Relaxed crystal structures

Cu2PdO3 (C2/c), relaxed in r2SCAN+U:
{"group": "C2/c", "cell": {"a": 11.24, "b": 4.158, "c": 6.701, "beta": 119.58}, "sites": [["Pd", "4a", 0, 0, 0], ["Cu", "8f", 0.1658, 0.4854, 0.3295], ["O", "4e", 0, 0.7328, 0.25], ["O", "8f", 0.1699, 0.7376, 0.0871]]}

Y2Cu2O5 (I41/amd), relaxed in r2SCAN:
{"group": "I4_1/amd", "origin": 2, "cell": {"a": 6.808, "c": 10.423}, "sites": [["Cu", "8c", 0, 0, 0], ["Y", "8d", 0, 0, 0.5], ["O", "16g", 0.7859, 0.0359, 0.875], ["O", "4b", 0, 0.25, 0.375]]}

Cu2CrO5 (I41/a), relaxed in r2SCAN:
{"group": "I4_1/a", "origin": 2, "cell": {"a": 5.569, "c": 11.91}, "sites": [["Cu", "8c", 0, 0, 0], ["Cr", "4b", 0, 0.25, 0.625], ["O", "4a", 0, 0.25, 0.125], ["O", "16f", 0.2568, 0.2082, 0.9509]]}

PbCu2O3 (C2/c), relaxed in r2SCAN+U:
{"group": "C2/c", "cell": {"a": 8.104, "b": 8.204, "c": 6.598, "beta": 131.79}, "sites": [["Cu", "4a", 0, 0, 0], ["Cu", "4d", 0.25, 0.25, 0.5], ["Pb", "4e", 0, 0.6301, 0.25], ["O", "4e", 0, 0.1109, 0.25], ["O", "8f", 0.8017, 0.1831, 0.7568]]}

Cu2MoO5 (C2/c), relaxed in r2SCAN:
{"group": "C2/c", "cell": {"a": 8.169, "b": 8.003, "c": 7.089, "beta": 121.9}, "sites": [["Cu", "4a", 0, 0, 0], ["Cu", "4d", 0.25, 0.25, 0.5], ["Mo", "4e", 0, 0.6548, 0.25], ["O", "4e", 0, 0.1259, 0.25], ["O", "8f", 0.8854, 0.2095, 0.8511], ["O", "8f", 0.1735, 0.4733, 0.9543]]}

LaCuO3 (Pnma), relaxed in r2SCAN+U:
{"group": "Pbnm", "cell": {"a": 5.518, "b": 5.438, "c": 7.699}, "sites": [["La", "4c", 0.9962, 0.0135, 0.25], ["Cu", "4b", 0.5, 0, 0], ["O", "4c", 0.0643, 0.4964, 0.25], ["O", "8d", 0.7359, 0.2644, 0.0347]]}

Cu2CrO5 (C2/c), relaxed in HSE06:
{"group": "C2/c", "cell": {"a": 7.936, "b": 7.947, "c": 6.986, "beta": 122.31}, "sites": [["Cu", "4a", 0, 0, 0], ["Cu", "4d", 0.25, 0.25, 0.5], ["Cr", "4e", 0, 0.6571, 0.25], ["O", "4e", 0, 0.1249, 0.25], ["O", "8f", 0.8961, 0.2184, 0.8518], ["O", "8f", 0.168, 0.4607, 0.9379]]}
